Relaxed structures: Zn0.625Cd0.375Te/Hg0.3125Zn0.4375Cd0.125Mg0.125Te on Zn0.75Cd0.25Te(001)

Each layer is strained to the substrate's lattice, and an alloy is one quasirandom cell.

Bulk Hg0.3125Zn0.4375Cd0.125Mg0.125Te, strained in its (001) plane (2 Cd, 5 Hg, 2 Mg, 16 Te and 7 Zn atoms), relaxed in r2SCAN+rVV10:
32
Lattice="8.7639 0 0 0 8.7639 0 0 0 12.9751" pbc="T T T"
Mg 4.311 0.05 0.749
Zn 4.345 4.342 0.731
Hg 0.044 0.041 0.755
Zn 0.046 4.335 0.762
Te 6.576 4.372 2.17
Te 2.195 4.291 2.316
Te 6.538 8.753 2.378
Te 2.21 0.079 2.548
Zn 2.173 2.26 4.011
Hg 6.617 2.254 4.031
Mg 2.14 6.501 4.008
Hg 6.605 6.486 4.033
Te 4.274 2.214 5.581
Te 0.124 2.318 5.68
Te 4.33 6.576 5.677
Te 0.028 6.453 5.795
Hg 0.051 0.044 7.34
Cd 4.337 0.046 7.352
Zn 0.039 4.349 7.374
Cd 4.346 4.362 7.356
Te 6.666 4.267 8.902
Te 6.571 0.112 9.038
Te 2.101 4.378 9.022
Te 2.198 8.758 9.172
Zn 2.186 2.239 10.573
Zn 6.591 2.242 10.575
Zn 2.178 6.515 10.576
Hg 6.579 6.525 10.583
Te 0.009 2.295 12.07
Te 4.386 2.277 12.06
Te 0.115 6.464 12.191
Te 4.26 6.497 12.19

A superlattice of the two layers (9 Cd, 8 Hg, 4 Mg, 48 Te and 27 Zn atoms), relaxed in r2SCAN:
96
Lattice="8.7639 0 0 0 8.7639 0 0 0 38.4142" pbc="T T T"
Zn 0.006 0.015 0.759
Zn 4.374 0.023 0.764
Zn 0.012 4.366 0.808
Cd 4.384 4.376 0.859
Te 2.186 0.007 2.281
Te 6.578 0.022 2.275
Te 2.074 4.382 2.439
Te 6.7 4.376 2.434
Zn 2.155 2.147 3.847
Zn 2.157 6.623 3.839
Zn 6.617 2.15 3.874
Zn 6.619 6.627 3.851
Te 4.366 2.188 5.287
Te 4.371 6.581 5.274
Te 0.025 2.085 5.411
Te 0.024 6.687 5.4
Zn 0.048 0.001 7.024
Cd 0.059 4.388 7.026
Cd 4.305 4.388 7.032
Cd 4.31 8.762 7.04
Te 6.676 0 8.534
Te 2.065 0 8.747
Te 6.566 4.383 8.674
Te 2.178 4.383 8.889
Zn 2.138 2.144 10.332
Cd 6.622 2.139 10.332
Zn 2.138 6.62 10.33
Cd 6.622 6.625 10.331
Te 4.284 2.05 11.872
Te 4.283 6.711 11.867
Te 0.095 2.175 12.024
Te 0.096 6.586 12.02
Cd 4.365 4.382 13.412
Zn 0.043 4.383 13.5
Zn 0.033 8.76 13.549
Zn 4.344 8.759 13.527
Te 6.655 4.386 15.03
Te 6.564 8.755 15.022
Te 2.13 4.383 15.091
Te 2.197 8.756 15.09
Zn 6.579 2.197 16.526
Zn 2.196 2.199 16.564
Zn 2.195 6.558 16.582
Zn 6.578 6.56 16.554
Te 4.393 2.241 18.047
Te -0.001 2.261 18.03
Te 0.007 6.488 18.058
Te 4.383 6.513 18.077
Zn 0.02 4.359 19.632
Zn 4.363 4.361 19.632
Hg 0.02 0.006 19.691
Mg 4.339 0.011 19.695
Te 6.58 4.373 21.101
Te 2.185 4.328 21.195
Te 6.538 8.75 21.343
Te 2.209 0.068 21.453
Zn 2.167 2.274 22.891
Mg 2.154 6.507 22.941
Hg 6.613 2.261 22.978
Hg 6.612 6.474 22.984
Te 4.253 2.224 24.503
Te 0.136 2.324 24.605
Te 4.33 6.581 24.62
Te 0.045 6.456 24.735
Hg 0.053 0.054 26.284
Cd 4.33 0.061 26.294
Zn 0.042 4.35 26.316
Cd 4.342 4.363 26.299
Te 6.666 4.269 27.847
Te 6.568 0.113 27.99
Te 2.1 4.376 27.974
Te 2.197 8.757 28.13
Zn 2.186 2.241 29.534
Zn 6.588 2.247 29.531
Zn 2.177 6.509 29.538
Hg 6.578 6.524 29.547
Te 0.008 2.303 31.035
Te 4.384 2.283 31.029
Te 0.116 6.453 31.164
Te 4.257 6.48 31.162
Hg 0.052 0.043 32.689
Mg 4.313 0.045 32.672
Zn 0.05 4.329 32.73
Zn 4.338 4.334 32.71
Te 6.575 4.364 34.149
Te 2.194 4.276 34.318
Te 6.532 8.758 34.288
Te 2.225 0.08 34.476
Zn 2.174 2.216 36.009
Hg 6.603 2.223 35.991
Mg 2.167 6.527 35.965
Hg 6.601 6.513 35.972
Te 4.29 2.136 37.595
Te 4.346 6.647 37.65
Te 0.094 2.215 37.665
Te 0.033 6.548 37.728
